Relaxed crystal structures

CdP4 (P21/c), relaxed in HSE06:
{"group": "P2_1/c", "cell": {"a": 5.295, "b": 5.168, "c": 7.645, "beta": 99.03}, "sites": [["Cd", "2a", 0, 0, 0], ["P", "4e", 0.2636, 0.213, 0.7518], ["P", "4e", 0.4, 0.6008, 0.1005]]}

BaCd2P2 (P-3m1), relaxed in HSE06:
{"group": "P-3m1", "cell": {"a": 4.421, "c": 7.584}, "sites": [["Ba", "1a", 0, 0, 0], ["Cd", "2d", "1/3", "2/3", 0.6305], ["P", "2d", "1/3", "2/3", 0.2665]]}

CsCdP (P63/mmc), relaxed in HSE06:
{"group": "P6_3/mmc", "cell": {"a": 4.438, "c": 11.578}, "sites": [["Cs", "2a", 0, 0, 0], ["Cd", "2d", "1/3", "2/3", 0.75], ["P", "2c", "1/3", "2/3", 0.25]]}

Hg2CdP2 (I212121), relaxed in HSE06:
{"group": "I2_12_12_1", "cell": {"a": 10.845, "b": 10.928, "c": 10.767}, "sites": [["Cd", "4a", 0.2107, 0, 0.25], ["Hg", "4b", 0.25, 0.2121, 0], ["Hg", "4c", 0, 0.25, 0.2142], ["P", "8d", 0.2205, 0.2213, 0.2219]]}

CsCdP (Cmcm), relaxed in HSE06:
{"group": "Cmcm", "cell": {"a": 7.527, "b": 8.9, "c": 6.934}, "sites": [["Cd", "4a", 0, 0, 0], ["P", "4c", 0, 0.1899, 0.25], ["Cs", "4c", 0, 0.6198, 0.25]]}

RbCdP (P63/mmc), relaxed in HSE06:
{"group": "P6_3/mmc", "cell": {"a": 4.421, "c": 10.783}, "sites": [["Rb", "2a", 0, 0, 0], ["Cd", "2d", "1/3", "2/3", 0.75], ["P", "2c", "1/3", "2/3", 0.25]]}

CsCdP (P-6m2), relaxed in HSE06:
{"group": "P-6m2", "cell": {"a": 4.432, "c": 5.794}, "sites": [["Cs", "1a", 0, 0, 0], ["Cd", "1d", "1/3", "2/3", 0.5], ["P", "1f", "2/3", "1/3", 0.5]]}

KCd4P3 (R-3m), relaxed in HSE06:
{"group": "R-3m", "cell": {"a": 4.372, "c": 35.878}, "sites": [["K", "3b", 0, 0, 0.5], ["Cd", "6c", 0, 0, 0.0907], ["Cd", "6c", 0, 0, 0.3021], ["P", "3a", 0, 0, 0], ["P", "6c", 0, 0, 0.2301]]}
